Relaxed crystal structures

V7Ni (Pm-3), relaxed in r2SCAN:
{"group": "Pm-3", "cell": {"a": 4.697}, "sites": [["Ni", "1a", 0, 0, 0], ["V", "1b", 0.5, 0.5, 0.5], ["V", "6f", 0.2481, 0, 0.5]]}
